Relaxed structures from a DFT study of interstitial C in Si3N4 (P63/m)

They can include metastable forms and reference structures, such as a clean host or a free molecule. Learned potentials proposed many of the starting structures, and made any amorphous part.

A periodic cell (CN96Si72, charge -3, net moment 1 μB), relaxed in HSE06:
169
Lattice="0 -13.173 0 11.4082 -6.5865 0 -3.8027 6.5865 11.6245" pbc="T T T"
N 7.946 -6.862 0.046
Si 6.468 -7.66 0.619
Si 11.139 -17.104 0.716
N 8.618 -15.33 0.724
Si 5.4 -14.712 0.728
Si 10.042 -14.337 0.724
N 5.184 -12.99 0.73
N 8.973 -11.311 0.73
N 1.353 -11.193 0.731
N 0.017 -8.776 0.724
N 4.889 -8.785 0.709
Si 1.603 -8.12 0.723
Si 9.142 -8.014 0.683
N 1.437 -6.387 0.727
N 5.21 -4.578 0.735
Si 3.619 -3.916 0.731
N 1.001 -2.191 0.727
N 3.794 -2.195 0.731
Si 2.396 -1.163 0.729
Si 7.39 -10.594 0.758
N 7.613 -8.964 0.869
C 9.862 -6.294 0.861
Si 4.064 -9.257 2.132
Si 7.846 -15.879 2.18
N 6.244 -15.157 2.186
N 2.381 -13.378 2.181
N 10.027 -13.392 2.191
Si 5.154 -12.049 2.191
Si 9.828 -11.664 2.181
Si 2.195 -11.643 2.175
N 6.587 -11.108 2.214
N 3.794 -10.985 2.181
N 9.981 -8.684 2.213
N 2.456 -8.554 2.177
N 6.168 -6.802 2.18
Si 1.4 -5.432 2.172
Si 9.143 -5.415 2.21
Si 6.065 -5.089 2.168
N 0.017 -4.411 2.178
N 2.803 -4.417 2.179
N 7.661 -4.422 2.193
Si 0.166 -2.679 2.178
N 10.37 -17.351 2.27
N 8.623 -15.326 3.65
Si 5.396 -14.712 3.635
Si 10.039 -14.321 3.645
N 5.177 -12.995 3.649
N 1.376 -11.19 3.643
N 8.977 -11.229 3.638
Si 7.392 -10.504 3.623
N 4.832 -8.786 3.627
Si 1.636 -8.086 3.63
Si 9.2 -8.119 3.619
Si 6.222 -7.744 3.602
N 1.45 -6.366 3.631
N 5.203 -4.605 3.626
Si 3.612 -3.922 3.628
N 1.019 -2.187 3.627
N 3.8 -2.204 3.631
Si 2.415 -1.163 3.625
Si -0.184 -10.424 3.675
N 7.597 -8.788 3.674
N 0.044 -8.722 3.703
N 9.065 -6.38 3.685
Si 5.187 -12.028 5.089
Si 2.213 -11.653 5.084
N 3.806 -10.986 5.086
N 6.587 -11.004 5.083
Si 4.03 -9.271 5.075
N 2.452 -8.549 5.09
N -1.41 -6.789 5.105
N 6.186 -6.79 5.075
Si 1.39 -5.426 5.081
Si 9.006 -5.424 5.101
Si -1.595 -5.066 5.088
Si 6.022 -5.066 5.079
N 0.002 -4.397 5.078
N 2.796 -4.413 5.085
N 7.615 -4.388 5.105
Si 0.203 -2.678 5.073
Si 7.816 -2.671 5.094
N -1.376 -1.98 5.097
N 6.225 -1.977 5.096
N 2.377 -0.21 5.078
N -1.013 2.213 5.113
N 5.223 -12.966 6.539
N 1.382 -11.185 6.533
N 8.974 -11.199 6.537
Si 7.393 -10.479 6.528
N 4.828 -8.762 6.532
N 7.61 -8.765 6.528
Si 1.601 -8.105 6.537
Si 9.202 -8.098 6.536
Si 6.226 -7.732 6.526
N 1.417 -6.381 6.531
N 5.176 -4.614 6.534
Si 3.591 -3.909 6.545
N 1.017 -2.2 6.527
N 3.792 -2.191 6.534
Si 2.405 -1.158 6.531
N 8.611 -15.34 6.554
Si -0.204 -10.486 6.558
N 0.004 -8.77 6.563
Si -1.388 -7.741 6.553
N 9.031 -6.37 6.558
Si 5.388 -1.518 6.554
Si 5.221 -12.01 8.005
N 3.817 -10.98 7.972
N 6.589 -10.947 7.97
Si 4.024 -9.265 7.989
N 2.435 -8.55 7.988
N -1.435 -6.795 8.002
N 6.194 -6.783 7.98
Si 1.377 -5.439 7.992
Si -1.617 -5.071 7.998
Si 6.003 -5.059 7.996
N -0.019 -4.422 7.965
N 2.781 -4.42 7.993
N 7.599 -4.389 8.001
Si 0.197 -2.712 7.974
Si 7.784 -2.666 8.007
N -1.369 -1.973 7.983
N 6.192 -1.996 8.002
N 2.344 -0.198 7.964
Si -2.422 1.165 8.004
Si 2.22 1.536 7.989
N -1.022 2.19 8.001
N 4.817 -8.739 9.432
N 7.626 -8.749 9.405
Si 1.592 -8.116 9.449
Si 6.232 -7.739 9.436
N 1.388 -6.392 9.437
N -2.448 -4.611 9.444
N 5.158 -4.625 9.446
N 1.008 -2.272 9.406
N 3.739 -2.171 9.45
Si -2.192 -1.516 9.444
Si 2.321 -1.145 9.427
N -2.366 0.212 9.447
N 5.321 0.224 9.402
N 1.39 2.053 9.412
Si -0.206 2.69 9.448
Si 7.367 -10.463 9.453
N -0.013 -8.767 9.452
Si -1.403 -7.741 9.458
Si 3.571 -3.895 9.467
Si 5.349 -1.492 9.487
N -2.798 4.406 9.452
N 1.955 -0.199 10.787
N 3.791 -10.99 10.873
N 6.515 -10.855 10.856
Si 4.03 -9.301 10.89
N 2.438 -8.55 10.896
N -1.432 -6.791 10.904
N 6.217 -6.801 10.887
Si 1.358 -5.448 10.901
Si -1.617 -5.059 10.905
Si 6.015 -5.076 10.898
N 2.783 -4.476 10.901
N -0.017 -4.404 10.897
N 7.616 -4.412 10.899
Si 0.243 -2.675 10.918
Si 7.773 -2.683 10.902
N 6.181 -2.084 10.869
N -1.359 -1.974 10.892
Si -2.404 1.152 10.905
Si 2.195 1.504 10.874
N -1 2.175 10.902
Si 5.154 1.019 11.02

A periodic cell (CN96Si72, charge -2), relaxed in HSE06:
169
Lattice="0 -13.173 0 11.4082 -6.5865 0 -3.8027 6.5865 11.6245" pbc="T T T"
N 8.623 -15.307 0.731
Si 5.387 -14.682 0.728
Si 10.043 -14.318 0.731
N 5.181 -12.963 0.715
N 1.368 -11.209 0.726
N 8.978 -11.221 0.723
Si -0.219 -10.497 0.738
Si 7.373 -10.519 0.715
N 0.012 -8.777 0.727
N 4.865 -8.829 0.715
N 7.581 -8.841 0.71
Si 9.16 -8.159 0.725
Si 1.612 -8.109 0.732
N 1.421 -6.383 0.731
C 8.797 -6.355 0.71
N 5.231 -4.58 0.716
Si 3.648 -3.931 0.738
N 1.007 -2.173 0.729
N 3.802 -2.198 0.728
Si 2.419 -1.166 0.729
Si 6.271 -7.628 0.82
N 7.413 -6.357 1.236
Si 6.192 -5.231 2.077
N 10.411 -17.562 2.202
Si 7.818 -15.765 2.212
N 6.239 -15.063 2.178
N 2.382 -13.388 2.18
N 10.022 -13.366 2.187
Si 5.167 -12.025 2.175
Si 2.206 -11.659 2.182
Si 9.818 -11.642 2.18
N 3.788 -10.992 2.174
N 6.588 -11.037 2.177
Si 4.042 -9.266 2.17
N 2.443 -8.561 2.186
N 10.013 -8.586 2.193
Si 1.406 -5.426 2.18
Si 8.943 -5.375 2.226
N 0.01 -4.395 2.178
N 2.809 -4.417 2.179
Si 0.195 -2.675 2.182
N 5.532 -6.875 2.326
N 7.643 -4.249 2.331
Si 5.387 -14.698 3.633
Si 10.054 -14.301 3.649
N 5.186 -12.971 3.632
N 1.375 -11.209 3.642
N 8.971 -11.182 3.631
Si -0.202 -10.484 3.642
Si 7.371 -10.465 3.617
N 7.547 -8.737 3.616
Si 1.615 -8.104 3.636
Si 9.153 -8.08 3.625
N 1.422 -6.379 3.633
N 5.257 -4.567 3.612
Si 3.668 -3.946 3.618
N 1.006 -2.173 3.628
N 3.802 -2.207 3.629
Si 2.421 -1.175 3.626
N 8.631 -15.265 3.666
N 4.82 -8.94 3.694
N 0.018 -8.766 3.651
Si 6.07 -7.751 3.653
N 9.044 -6.357 3.677
Si 5.181 -12.028 5.076
Si 2.193 -11.682 5.094
N 3.779 -11.027 5.13
N 6.586 -11.004 5.08
Si 3.994 -9.323 5.121
N 2.431 -8.566 5.099
N -1.382 -6.768 5.103
N 6.149 -6.792 5.11
Si 1.394 -5.422 5.077
Si 8.998 -5.418 5.11
Si 6.017 -5.053 5.058
Si -1.592 -5.048 5.081
N 0.004 -4.385 5.075
N 2.807 -4.421 5.073
N 7.622 -4.383 5.141
Si 0.193 -2.667 5.074
Si 7.822 -2.668 5.089
N -1.4 -1.977 5.08
N 6.235 -1.962 5.086
N 2.371 -0.229 5.079
N -1.014 2.203 5.101
N 8.625 -15.334 6.547
N 5.223 -12.976 6.523
N 1.364 -11.212 6.543
N 8.976 -11.198 6.537
Si 7.389 -10.491 6.527
N 7.597 -8.776 6.537
Si 1.596 -8.102 6.543
Si 9.19 -8.104 6.537
Si -1.378 -7.733 6.545
Si 6.208 -7.74 6.542
N 1.416 -6.378 6.529
N 5.19 -4.605 6.54
Si 3.603 -3.92 6.529
N 1.006 -2.186 6.528
N 3.8 -2.2 6.532
Si 5.395 -1.528 6.536
Si 2.412 -1.17 6.531
Si -0.209 -10.488 6.552
N 0.003 -8.772 6.555
N 4.818 -8.784 6.558
N 9.03 -6.378 6.559
Si 5.186 -12.016 7.959
N 3.801 -10.983 7.98
N 6.587 -10.987 7.981
Si 4.013 -9.269 8.009
N 2.43 -8.553 7.997
N -1.417 -6.793 7.999
N 6.197 -6.789 7.996
Si 1.382 -5.434 7.982
Si -1.597 -5.071 7.988
Si 6.017 -5.062 7.988
N -0.008 -4.408 7.966
N 2.789 -4.421 7.982
N 7.611 -4.39 8.01
Si 0.2 -2.695 7.98
Si 7.815 -2.673 7.995
N -1.38 -1.979 7.988
N 6.228 -1.975 7.991
N 2.375 -0.219 7.971
Si -2.415 1.159 8.006
Si 2.207 1.509 7.997
N -1.02 2.186 8.003
Si 7.401 -10.49 9.436
N 7.614 -8.775 9.439
Si 1.587 -8.106 9.447
Si 6.231 -7.736 9.447
N 1.39 -6.385 9.429
N -2.43 -4.619 9.439
N 5.182 -4.616 9.444
Si 3.591 -3.912 9.441
N 1.015 -2.238 9.418
N 3.794 -2.195 9.43
Si 5.384 -1.51 9.444
Si 2.382 -1.174 9.433
N 5.224 0.215 9.39
N 1.385 1.985 9.436
N -2.785 4.411 9.447
N -0.002 -8.782 9.45
N 4.823 -8.747 9.453
Si -1.383 -7.745 9.45
Si -2.198 -1.521 9.451
N -2.378 0.206 9.454
Si -0.194 2.67 9.456
Si 5.168 -11.97 10.827
N 3.79 -10.938 10.832
N 2.244 -0.24 10.825
N 6.601 -10.987 10.885
Si 4.004 -9.241 10.908
N 2.43 -8.518 10.899
N -1.422 -6.798 10.901
N 6.218 -6.788 10.897
Si 1.366 -5.439 10.886
Si -1.597 -5.07 10.898
Si 6.02 -5.065 10.898
N 2.788 -4.456 10.877
N -0.012 -4.405 10.877
N 7.617 -4.395 10.902
Si 0.238 -2.686 10.912
Si 7.813 -2.678 10.898
N -1.361 -1.974 10.898
N 6.233 -1.982 10.888
Si -2.403 1.157 10.908
Si 2.223 1.479 10.908
N -1 2.173 10.909

A periodic cell (CN96Si72, charge -1, net moment 1 μB), relaxed in HSE06:
169
Lattice="0 -13.173 0 11.4082 -6.5865 0 -3.8027 6.5865 11.6245" pbc="T T T"
Si 11.13 -17.426 0.726
N 8.588 -15.334 0.727
Si 5.379 -14.692 0.725
Si 10.063 -14.409 0.726
N 5.211 -12.966 0.721
N 8.982 -11.225 0.725
N 1.461 -11.124 0.727
Si 7.404 -10.508 0.721
N -0.027 -8.911 0.726
N 4.82 -8.761 0.727
N 7.609 -8.789 0.723
Si 1.529 -8.205 0.729
Si 9.228 -8.155 0.726
Si 6.228 -7.754 0.726
N 1.401 -6.439 0.732
C 9.356 -6.318 0.726
N 10.808 -6.125 0.725
N 5.153 -4.625 0.729
Si 3.571 -3.904 0.732
N 1.039 -2.236 0.727
N 3.786 -2.189 0.73
Si 2.392 -1.149 0.727
Si 7.805 -15.835 2.182
N 6.212 -15.141 2.178
N 2.391 -13.373 2.183
N 10.013 -13.407 2.17
Si 5.188 -12.02 2.174
Si 9.823 -11.684 2.173
Si 2.219 -11.639 2.177
N 3.819 -10.976 2.193
N 6.594 -11.005 2.171
Si 4.009 -9.26 2.182
N 2.425 -8.57 2.189
N 10.028 -8.635 2.2
N 6.219 -6.792 2.173
Si 1.383 -5.468 2.171
Si 5.99 -5.067 2.182
N 0.007 -4.425 2.18
N 2.776 -4.424 2.182
N 7.558 -4.374 2.209
Si 0.217 -2.707 2.18
N 10.292 -17.45 2.294
Si 8.964 -5.372 2.266
N 8.604 -15.321 3.64
Si 5.384 -14.697 3.63
Si 10.027 -14.327 3.634
N 5.211 -12.971 3.625
N 1.368 -11.194 3.635
N 8.981 -11.226 3.626
Si 7.404 -10.505 3.619
N 4.825 -8.753 3.632
N 7.61 -8.788 3.627
Si 1.601 -8.106 3.64
Si 9.204 -8.11 3.63
Si 6.236 -7.742 3.632
N 1.428 -6.384 3.641
N 5.157 -4.63 3.639
Si 3.577 -3.915 3.635
N 1.022 -2.187 3.632
N 3.793 -2.199 3.636
Si 2.414 -1.153 3.628
Si -0.215 -10.46 3.664
N 0.012 -8.755 3.685
N 9 -6.386 3.68
Si 5.183 -12.016 5.069
Si 2.205 -11.648 5.083
N 3.803 -10.976 5.083
N 6.588 -10.998 5.067
Si 4.019 -9.259 5.086
N 2.436 -8.556 5.095
N -1.409 -6.79 5.092
N 6.198 -6.79 5.084
Si 1.38 -5.433 5.086
Si 8.993 -5.428 5.117
Si -1.59 -5.07 5.083
Si 6.013 -5.065 5.086
N 0 -4.393 5.085
N 2.778 -4.407 5.093
N 7.606 -4.388 5.097
Si 0.213 -2.677 5.085
Si 7.812 -2.669 5.087
N -1.369 -1.97 5.09
N 6.22 -1.979 5.083
N 2.388 -0.203 5.085
N -1.018 2.186 5.12
N 8.62 -15.343 6.541
N 5.213 -12.969 6.515
N 1.376 -11.2 6.545
N 8.983 -11.199 6.532
Si 7.398 -10.494 6.516
N 4.825 -8.759 6.538
N 7.61 -8.779 6.518
Si 1.591 -8.107 6.541
Si 9.202 -8.106 6.54
Si -1.382 -7.739 6.543
Si 6.23 -7.74 6.536
N 1.409 -6.381 6.54
N 5.175 -4.615 6.54
Si 3.59 -3.909 6.541
N 1.023 -2.178 6.538
N 3.801 -2.193 6.54
Si 5.393 -1.52 6.535
Si 2.421 -1.152 6.537
Si -0.21 -10.494 6.56
N -0.001 -8.778 6.558
N 9.017 -6.381 6.562
Si 5.191 -12.015 7.961
N 3.806 -10.974 7.984
N 6.589 -10.988 7.955
Si 4.012 -9.256 7.991
N 2.422 -8.562 7.993
N -1.415 -6.789 7.996
N 6.197 -6.79 7.986
Si 1.379 -5.432 7.991
Si -1.598 -5.062 7.994
Si 6.013 -5.069 7.992
N 0 -4.39 7.988
N 2.784 -4.412 7.993
N 7.604 -4.392 7.996
Si 0.216 -2.675 7.992
Si 7.815 -2.675 7.993
N -1.364 -1.97 7.988
N 6.23 -1.973 7.985
N 2.394 -0.204 7.992
Si -2.423 1.155 8.009
Si 2.213 1.522 7.995
N -1.025 2.18 8.004
Si 7.391 -10.46 9.412
N 7.618 -8.755 9.391
N 4.803 -8.735 9.438
Si 1.583 -8.109 9.445
Si 6.226 -7.74 9.443
N 1.409 -6.384 9.44
N -2.434 -4.607 9.443
N 5.176 -4.64 9.448
Si 3.599 -3.919 9.446
N 1.022 -2.168 9.446
N 3.806 -2.203 9.441
Si -2.201 -1.52 9.443
Si 5.399 -1.525 9.445
Si 2.432 -1.156 9.444
N -2.376 0.202 9.45
N 5.198 0.2 9.397
N 1.357 1.957 9.443
N -2.783 4.402 9.446
N -0.008 -8.785 9.451
Si -1.388 -7.739 9.451
Si -0.224 2.672 9.457
Si 5.161 -11.958 10.812
N 6.489 -10.864 10.782
N 3.756 -10.96 10.871
Si 4.003 -9.249 10.896
N 2.411 -8.553 10.897
N -1.412 -6.787 10.897
N 6.21 -6.82 10.908
Si 1.385 -5.434 10.893
Si -1.584 -5.053 10.901
Si 6.02 -5.098 10.902
N 0.016 -4.39 10.881
N 2.791 -4.419 10.895
N 7.612 -4.424 10.9
Si 0.207 -2.673 10.896
Si 7.822 -2.707 10.898
N -1.378 -1.983 10.893
N 6.224 -2.049 10.876
N 2.416 -0.206 10.904
Si -2.42 1.119 10.918
Si 2.188 1.52 10.9
N -1.027 2.162 10.908

A periodic cell (CN96Si72, charge +3, net moment 1 μB), relaxed in HSE06:
169
Lattice="0 -13.173 0 11.4082 -6.5865 0 -3.8027 6.5865 11.6245" pbc="T T T"
Si 5.48 -14.553 0.59
Si 11.178 -17.036 0.688
N 8.67 -15.364 0.733
Si 10.052 -14.276 0.711
N 5.225 -12.904 0.701
N 1.315 -11.223 0.743
N 8.967 -11.2 0.72
Si 7.385 -10.495 0.714
N 0.002 -8.757 0.732
N 4.817 -8.755 0.725
N 7.602 -8.787 0.716
Si 9.201 -8.159 0.714
Si 1.601 -8.098 0.722
Si 6.226 -7.749 0.718
N 1.396 -6.38 0.72
N 9.079 -6.426 0.712
N 5.192 -4.642 0.717
Si 3.588 -4.055 0.717
N 1 -2.181 0.727
Si 2.312 -1.103 0.728
N 3.805 -2.202 0.88
N 10.173 -17.381 2.182
Si 8.575 -16.267 2.179
N 5.738 -15.197 2.176
N 2.382 -13.362 2.179
N 10.005 -13.358 2.18
Si 5.174 -11.965 2.177
Si 2.192 -11.617 2.18
Si 9.792 -11.637 2.179
N 3.78 -10.963 2.179
N 6.58 -10.986 2.176
Si 4.011 -9.239 2.178
N 2.422 -8.555 2.177
N 10.022 -8.587 2.182
N 6.218 -6.802 2.176
Si 8.96 -5.588 2.183
Si 1.33 -5.454 2.176
Si 6.023 -5.089 2.176
N 7.637 -4.484 2.179
N -0.017 -4.394 2.178
N 2.762 -4.45 2.176
Si 0.188 -2.694 2.18
C 4.379 -2.395 2.177
N 3.806 -2.202 3.474
N 8.671 -15.363 3.624
Si 10.052 -14.275 3.648
N 1.314 -11.223 3.617
N 8.966 -11.201 3.638
Si 7.385 -10.495 3.639
N 0.002 -8.757 3.634
N 4.816 -8.755 3.631
N 7.602 -8.787 3.633
Si 9.201 -8.16 3.65
Si 1.602 -8.097 3.63
Si 6.226 -7.749 3.635
N 1.396 -6.38 3.632
N 5.193 -4.641 3.634
Si 3.589 -4.055 3.636
N 1 -2.181 3.632
Si 2.313 -1.103 3.63
N 5.224 -12.904 3.651
Si -0.231 -10.449 3.675
N 9.08 -6.426 3.653
Si 5.481 -14.553 3.763
Si 5.173 -11.963 5.125
Si 2.189 -11.639 5.084
N 3.775 -10.962 5.076
N 6.579 -10.976 5.097
Si 4.008 -9.244 5.086
N 2.421 -8.554 5.079
N -1.417 -6.777 5.099
N 6.211 -6.8 5.085
Si 8.999 -5.45 5.099
Si 1.36 -5.439 5.087
Si -1.604 -5.051 5.096
Si 6.031 -5.086 5.097
N -0.005 -4.393 5.082
N 2.78 -4.42 5.084
N 7.618 -4.404 5.057
Si 0.202 -2.686 5.105
Si 7.856 -2.699 5.081
N -1.378 -1.998 5.102
N 6.276 -1.946 5.118
N 2.398 -0.205 5.073
N -1.034 2.195 5.096
N 3.816 -2.19 6.446
N 8.636 -15.355 6.534
N 5.202 -12.956 6.543
N 1.362 -11.21 6.535
N 8.974 -11.201 6.549
Si 7.395 -10.488 6.549
N 4.82 -8.76 6.536
N 7.607 -8.778 6.548
Si 1.591 -8.102 6.53
Si -1.379 -7.736 6.548
Si 6.227 -7.744 6.542
N 1.406 -6.38 6.533
N 9.03 -6.384 6.544
N 5.19 -4.609 6.529
Si 3.605 -3.914 6.531
N 1.026 -2.178 6.538
Si 2.421 -1.158 6.538
Si -0.216 -10.49 6.555
N 0.001 -8.777 6.554
Si 9.198 -8.113 6.551
Si 5.403 -1.502 6.57
Si 5.182 -12.011 8.003
N 3.8 -10.976 7.996
N 6.579 -10.991 7.993
Si 4.018 -9.261 7.989
N 2.429 -8.556 7.978
N -1.402 -6.792 8.002
N 6.194 -6.789 7.988
Si 1.38 -5.419 7.974
Si -1.593 -5.063 7.997
Si 6.017 -5.067 7.99
N -0.002 -4.387 7.993
N 2.786 -4.399 7.974
N 7.609 -4.391 7.983
Si 0.21 -2.671 7.996
Si 7.825 -2.679 7.987
N -1.373 -1.973 7.998
N 6.239 -1.968 7.995
N 2.402 -0.208 7.981
Si -2.419 1.156 7.994
Si 2.213 1.517 7.985
N -1.019 2.188 8.004
Si 7.387 -10.489 9.435
N 4.829 -8.769 9.445
Si 1.6 -8.086 9.406
Si -1.381 -7.743 9.445
Si 6.225 -7.737 9.437
N 1.405 -6.366 9.433
N 5.176 -4.608 9.435
Si 3.596 -3.903 9.425
N 1.02 -2.172 9.446
N 3.807 -2.191 9.411
Si -2.213 -1.519 9.443
Si 5.397 -1.524 9.443
Si 2.425 -1.159 9.435
N -2.396 0.205 9.442
N 5.221 0.201 9.447
N 1.384 1.971 9.444
Si -0.199 2.672 9.446
N -2.776 4.407 9.445
N 0.013 -8.776 9.529
N 7.604 -8.778 9.453
N -2.443 -4.624 9.451
Si 5.195 -12.036 10.893
N 3.814 -10.99 10.925
N 6.571 -10.981 10.894
Si 4.051 -9.285 10.899
N 2.47 -8.534 10.859
N -1.404 -6.791 10.91
N 6.184 -6.776 10.886
Si 1.371 -5.374 10.853
Si -1.613 -5.051 10.899
Si 6.002 -5.052 10.888
N -0.026 -4.375 10.907
N 2.778 -4.387 10.878
N 7.602 -4.394 10.898
Si 0.205 -2.656 10.895
Si 7.809 -2.688 10.879
N -1.381 -1.967 10.899
N 6.229 -1.997 10.887
N 2.41 -0.214 10.891
Si -2.443 1.144 10.887
Si 2.227 1.499 10.88
N -1.023 2.167 10.893

A periodic cell (CN96Si72, charge +2), relaxed in HSE06:
169
Lattice="0 -13.173 0 11.4082 -6.5865 0 -3.8027 6.5865 11.6245" pbc="T T T"
Si 5.449 -14.569 0.635
Si 11.177 -17.041 0.693
N 8.672 -15.369 0.732
Si 10.051 -14.28 0.711
N 5.239 -12.9 0.705
N 1.319 -11.216 0.743
N 8.962 -11.205 0.714
Si 7.385 -10.494 0.706
N -0.002 -8.764 0.734
N 4.818 -8.752 0.726
N 7.606 -8.788 0.711
Si 9.205 -8.16 0.712
Si 1.596 -8.102 0.724
Si 6.231 -7.749 0.719
N 1.361 -6.397 0.718
N 9.088 -6.427 0.71
N 5.206 -4.673 0.712
N 0.995 -2.171 0.729
Si 2.328 -1.105 0.731
Si 3.627 -4.004 0.816
N 3.796 -2.162 0.856
N 10.181 -17.388 2.185
Si 8.55 -16.261 2.179
N 5.758 -15.26 2.175
N 2.37 -13.353 2.179
N 9.998 -13.362 2.18
Si 5.177 -11.965 2.174
Si 2.192 -11.616 2.181
Si 9.778 -11.64 2.178
N 3.781 -10.959 2.179
N 6.581 -10.975 2.172
Si 4.011 -9.237 2.179
N 2.42 -8.555 2.18
N 10.02 -8.588 2.181
N 6.233 -6.807 2.177
Si 8.973 -5.59 2.184
Si 1.29 -5.476 2.177
Si 6.03 -5.086 2.177
N 2.689 -4.492 2.178
N 7.65 -4.497 2.179
N -0.042 -4.395 2.178
Si 0.19 -2.697 2.179
C 4.361 -2.61 2.176
Si 3.627 -4.005 3.539
N 3.798 -2.164 3.496
N 8.673 -15.367 3.626
Si 10.052 -14.279 3.649
N 5.237 -12.901 3.643
N 1.317 -11.216 3.621
N 8.961 -11.206 3.641
Si 7.384 -10.494 3.638
N -0.001 -8.764 3.636
N 4.818 -8.753 3.633
N 7.606 -8.788 3.637
Si 1.596 -8.102 3.635
Si 6.231 -7.749 3.636
N 1.361 -6.397 3.637
N 5.208 -4.672 3.641
N 0.996 -2.171 3.629
Si 2.329 -1.106 3.626
Si 5.451 -14.57 3.715
Si -0.232 -10.454 3.679
Si 9.205 -8.16 3.651
N 9.09 -6.426 3.659
N 2.809 -4.414 5.035
Si 5.177 -11.969 5.115
Si 2.189 -11.64 5.087
N 3.778 -10.964 5.076
N 6.579 -10.972 5.098
Si 4.009 -9.246 5.088
N 2.422 -8.555 5.083
N -1.423 -6.778 5.099
N 6.224 -6.809 5.092
Si 1.392 -5.425 5.071
Si 9 -5.447 5.105
Si -1.594 -5.051 5.093
Si 6.031 -5.096 5.094
N 0.006 -4.393 5.08
N 7.619 -4.404 5.062
Si 0.21 -2.686 5.1
Si 7.837 -2.694 5.075
N -1.376 -2.001 5.105
N 6.264 -1.938 5.096
N 2.391 -0.2 5.075
N -1.029 2.193 5.107
N 8.63 -15.354 6.529
N 5.205 -12.955 6.54
N 1.364 -11.205 6.541
N 8.98 -11.201 6.547
Si 7.4 -10.491 6.548
N 4.82 -8.761 6.54
Si 1.592 -8.094 6.534
Si -1.384 -7.736 6.546
Si 6.23 -7.749 6.546
N 1.418 -6.371 6.525
N 5.194 -4.613 6.528
Si 3.606 -3.918 6.495
N 1.026 -2.176 6.539
N 3.816 -2.189 6.45
Si 2.425 -1.158 6.534
Si -0.214 -10.486 6.569
N 0.001 -8.771 6.554
N 7.612 -8.781 6.554
Si 9.202 -8.112 6.554
N 9.036 -6.383 6.552
Si 5.404 -1.503 6.552
Si 5.183 -12.012 7.999
N 3.801 -10.976 7.996
N 6.583 -10.991 7.994
Si 4.015 -9.26 7.993
N 2.428 -8.552 7.984
N -1.405 -6.791 8.001
N 6.195 -6.792 7.991
Si 1.388 -5.416 7.968
Si -1.589 -5.063 7.996
Si 6.02 -5.067 7.986
N 0.002 -4.386 7.991
N 2.793 -4.398 7.956
N 7.612 -4.392 7.985
Si 0.212 -2.671 7.995
Si 7.825 -2.679 7.985
N -1.371 -1.971 8.003
N 6.24 -1.966 7.986
N 2.404 -0.208 7.98
Si -2.411 1.16 8.005
Si 2.212 1.517 7.99
N -1.014 2.193 8.023
Si 7.39 -10.487 9.437
Si 1.6 -8.085 9.421
Si -1.38 -7.742 9.447
Si 6.221 -7.738 9.441
N 1.408 -6.362 9.429
N -2.438 -4.618 9.449
N 5.181 -4.61 9.433
Si 3.6 -3.905 9.412
N 1.022 -2.173 9.445
N 3.812 -2.194 9.405
Si -2.211 -1.511 9.449
Si 5.401 -1.526 9.436
Si 2.43 -1.163 9.431
N 5.224 0.201 9.444
N 1.387 1.968 9.448
N -2.776 4.41 9.442
N 0.013 -8.774 9.524
N 4.823 -8.769 9.451
N 7.605 -8.774 9.456
N -2.382 0.213 9.454
Si -0.199 2.671 9.484
Si 5.195 -12.034 10.891
N 3.814 -10.991 10.921
N 6.575 -10.985 10.893
Si 4.032 -9.28 10.906
N 2.458 -8.524 10.878
N -1.411 -6.786 10.907
N 6.179 -6.778 10.887
Si 1.377 -5.38 10.856
Si -1.611 -5.052 10.899
Si 6.012 -5.052 10.887
N -0.022 -4.376 10.907
N 2.779 -4.383 10.867
N 7.612 -4.394 10.899
Si 0.207 -2.658 10.896
Si 7.816 -2.688 10.883
N -1.379 -1.969 10.902
N 6.23 -2.001 10.882
N 2.424 -0.224 10.886
Si -2.41 1.159 10.907
Si 2.226 1.49 10.883
N -0.995 2.174 10.945
